Ti6AuAs2 (P-62m)

The starting structure is a guess, made by putting other elements into a structure that a learned potential had relaxed, and scaling its cell.

r2SCAN: meta-GGA DFT (our DFT code), gave the structure
HSE06: hybrid DFT (our DFT code), at the r2SCAN geometry
PBEsol: plane-wave DFT (our DFT code), relaxed for itself
PET-MAD-S 1.6: machine-learned potential, relaxed for itself

Computing times, on virtual CPUs of a shared Intel Xeon server
Method | k-points | One run
r2SCAN (our DFT code) | 5×5×9 | 76 s on 1 CPU
r2SCAN (VASP) | 5×5×9 | not given
PBEsol (our DFT code) | 5×5×9 | 46 s on 1 CPU
r2SCAN+D3(BJ)-ATM+SOC (our DFT code) | 5×5×9 | 3.4 min on 1 CPU
HSE06 (our DFT code) | 5×5×9 | 93 s on 6 CPUs
HISS (our DFT code) | 5×5×9 | 1.7 min on 6 CPUs
PET-MAD-S 1.6 | n/a | under 1 s on 1 CPU
One run is the wall time to compute the 9-atom cell from scratch, at fixed geometry with those k-points, plus any analysis of its bands, orbitals and charges, which differs between methods.

HSE06 tends to make a metal's bands too wide and its moments too large, so a GGA is often nearer to measurement. The density of states is a broadened average over interpolated bands, and can be 20% or more from the value at the Fermi level itself.

Property | Method and value
Formation energy (eV/atom) | r2SCAN gives −0.703, PBEsol gives −0.677, PET-MAD-S 1.6 gives −0.668
Volume per atom (Å³) | r2SCAN gives 16.55, PBEsol gives 16.14, PET-MAD-S 1.6 gives 16.59
Bulk modulus (GPa) | PBEsol gives 148, PET-MAD-S 1.6 gives 142
Density of states at E_F (states/eV per atom) | r2SCAN gives 0.65, HSE06 gives 0.47, PBEsol gives 0.70
Shear modulus (GPa) | PBEsol gives 74, PET-MAD-S 1.6 gives 70
Debye temperature from elasticity (K) | PBEsol gives 420, PET-MAD-S 1.6 gives 409
Highest phonon at Γ (cm⁻¹) | PBEsol gives 314, PET-MAD-S 1.6 gives 300

It has no band gap in r2SCAN, and the states at the Fermi level are mainly Ti d. It has none in HSE06 or HISS either.

At 0 K, PBEsol finds no imaginary vibration at the zone centre.

data_Ti6AuAs2
_symmetry_space_group_name_H-M 'P-62m'
_symmetry_Int_Tables_number 189
_cell_length_a 7.028
_cell_length_b 7.028
_cell_length_c 3.483
_cell_angle_alpha 90
_cell_angle_beta 90
_cell_angle_gamma 120
loop_
_atom_site_label
_atom_site_fract_x
_atom_site_fract_y
_atom_site_fract_z
Ti1 0 0.414 0
Ti2 0 0.732 0.5
As1 0.3333 0.6667 0.5
Au1 0 0 0